Relaxed structures: Pnnm CaCl2(010) on Fm-3m PbSe(100)

3 cells of CaCl2(010) on 4 of PbSe(100), with [100] along [001]; the film is strained by −0.9% and −1.1% in the plane and +1.2% along its normal. The learned potential PET-MAD placed the film on the substrate, for up to three pairs of terminations. DFT then relaxed up to 6 Å on each side of the interface, with the rest of the substrate held and the rest of the film rigid, and the same atoms of each slab alone.

The interface (18 Ca, 36 Cl, 32 Pb and 32 Se atoms), relaxed in r2SCAN+rVV10:
118
Lattice="4.3452 4.3452 0 -8.6904 8.6904 0 0 0 56" pbc="T T F"
Se -0.003 4.338 6.535
Se -4.348 8.683 6.535
Se -0.003 8.683 6.535
Se -4.348 13.028 6.535
Pb 2.167 2.171 6.556
Pb -2.178 6.516 6.556
Pb 2.167 6.516 6.556
Pb -2.178 10.861 6.556
Se 2.168 2.169 9.44
Pb -0.004 4.345 9.433
Pb 4.342 4.345 9.433
Se -2.177 6.514 9.44
Se 2.168 6.514 9.44
Pb -4.349 8.69 9.433
Pb -0.003 8.69 9.433
Se -2.177 10.859 9.44
Se 0 0 12.642
Pb -2.173 2.173 12.642
Pb 2.173 2.173 12.642
Se -4.345 4.345 12.642
Se 0 4.345 12.642
Pb -6.518 6.518 12.642
Pb -2.173 6.518 12.642
Se -4.345 8.69 12.642
Pb 0 0 15.714
Se -2.173 2.173 15.714
Se 2.173 2.173 15.714
Pb -4.345 4.345 15.714
Pb 0 4.345 15.714
Se -6.518 6.518 15.714
Se -2.173 6.518 15.714
Pb -4.345 8.69 15.714
Se 0 0 18.787
Pb -2.173 2.173 18.787
Pb 2.173 2.173 18.787
Se -4.345 4.345 18.787
Se 0 4.345 18.787
Pb -6.518 6.518 18.787
Pb -2.173 6.518 18.787
Se -4.345 8.69 18.787
Pb 0 0 21.859
Se -2.173 2.173 21.859
Se 2.173 2.173 21.859
Pb -4.345 4.345 21.859
Pb 0 4.345 21.859
Se -6.518 6.518 21.859
Se -2.173 6.518 21.859
Pb -4.345 8.69 21.859
Se -4.358 8.69 24.937
Pb 2.116 2.128 25.038
Se 4.277 4.303 25.022
Pb -6.535 6.535 25.015
Pb -2.239 6.49 25.046
Se -0.035 4.348 25.068
Pb 2.161 6.515 25.058
Se -0.063 8.644 25.051
Se -6.514 6.55 27.896
Pb -4.335 8.733 27.859
Pb 4.261 4.297 27.96
Pb 0.026 4.423 27.959
Se 2.148 6.501 27.963
Pb -0.072 8.653 27.962
Se -6.606 10.763 27.966
Se -2.311 6.441 28.062
Cl -3.253 9.344 30.825
Cl -0.129 6.447 30.953
Cl 2.684 3.703 31.062
Ca -2.621 6.944 31.762
Ca -5.578 9.909 31.95
Ca 0.269 4.097 32.08
Cl 0.546 1.487 32.835
Cl -2.36 4.4 32.793
Cl -5.234 7.269 32.762
Cl -1.595 8.046 34.053
Cl -4.488 10.927 34.173
Cl 1.286 5.136 34.282
Ca 3.839 4.77 35.13
Ca 0.914 7.691 35.099
Ca -1.95 10.56 35.075
Cl -0.946 2.897 36.178
Cl -3.842 5.794 36.178
Cl -6.739 8.691 36.178
Cl 2.676 3.621 37.279
Cl -0.221 6.518 37.279
Cl -3.118 9.415 37.279
Ca 0.212 4.056 38.366
Ca -2.684 6.953 38.366
Ca -5.581 9.849 38.366
Cl 0.644 1.592 39.452
Cl -2.252 4.489 39.452
Cl -5.149 7.385 39.452
Cl 1.368 5.213 40.556
Cl -1.529 8.11 40.556
Cl -4.426 11.007 40.556
Ca 3.832 4.78 41.642
Ca 0.935 7.677 41.642
Ca -1.961 10.574 41.642
Cl -0.946 2.897 42.729
Cl -3.842 5.794 42.729
Cl -6.739 8.691 42.729
Cl 2.676 3.621 43.83
Cl -0.221 6.518 43.83
Cl -3.118 9.415 43.83
Ca 0.21 4.053 44.91
Ca -2.686 6.95 44.91
Ca -5.583 9.847 44.91
Cl 0.588 1.533 45.901
Cl -2.309 4.43 45.901
Cl -5.206 7.327 45.901
Cl 1.265 5.108 47.185
Cl -1.632 8.004 47.185
Cl -4.529 10.901 47.185
Ca 3.858 4.805 48.135
Ca 0.961 7.702 48.135
Ca -1.936 10.598 48.135
Cl -1.198 2.645 49.439
Cl -4.094 5.542 49.439
Cl -6.991 8.439 49.439

The strained slab of Pnnm CaCl2(010) alone (18 Ca and 36 Cl atoms), relaxed in r2SCAN+rVV10:
54
Lattice="4.3452 4.3452 0 -8.6904 8.6904 0 0 0 32" pbc="T T F"
Cl 2.413 3.371 6.565
Cl -0.476 6.277 6.575
Cl -3.368 9.183 6.583
Ca 0.226 4.084 7.869
Ca -2.67 6.984 7.872
Ca -5.568 9.88 7.873
Cl 0.524 1.487 8.812
Cl -2.37 4.386 8.815
Cl -5.268 7.28 8.811
Cl 1.298 5.156 10.105
Cl -1.598 8.055 10.108
Cl -4.495 10.952 10.108
Ca 3.819 4.783 11.094
Ca 0.921 7.678 11.092
Ca -1.975 10.576 11.092
Cl -0.958 2.901 12.174
Cl -3.854 5.798 12.174
Cl -6.751 8.695 12.174
Cl 2.664 3.626 13.275
Cl -0.233 6.522 13.275
Cl -3.13 9.419 13.275
Ca 0.2 4.06 14.363
Ca -2.697 6.957 14.363
Ca -5.593 9.854 14.363
Cl 0.632 1.596 15.449
Cl -2.264 4.493 15.449
Cl -5.161 7.39 15.449
Cl 1.356 5.217 16.553
Cl -1.541 8.114 16.553
Cl -4.438 11.011 16.553
Ca 3.82 4.785 17.639
Ca 0.923 7.681 17.639
Ca -1.973 10.578 17.639
Cl -0.958 2.901 18.726
Cl -3.854 5.798 18.726
Cl -6.751 8.695 18.726
Cl 2.664 3.626 19.827
Cl -0.233 6.522 19.827
Cl -3.13 9.419 19.827
Ca 0.198 4.057 20.907
Ca -2.698 6.954 20.907
Ca -5.595 9.851 20.907
Cl 0.576 1.537 21.897
Cl -2.321 4.434 21.897
Cl -5.218 7.331 21.897
Cl 1.253 5.112 23.181
Cl -1.644 8.008 23.181
Cl -4.541 10.905 23.181
Ca 3.846 4.809 24.131
Ca 0.949 7.706 24.131
Ca -1.948 10.603 24.131
Cl -1.21 2.649 25.435
Cl -4.106 5.546 25.435
Cl -7.003 8.443 25.435
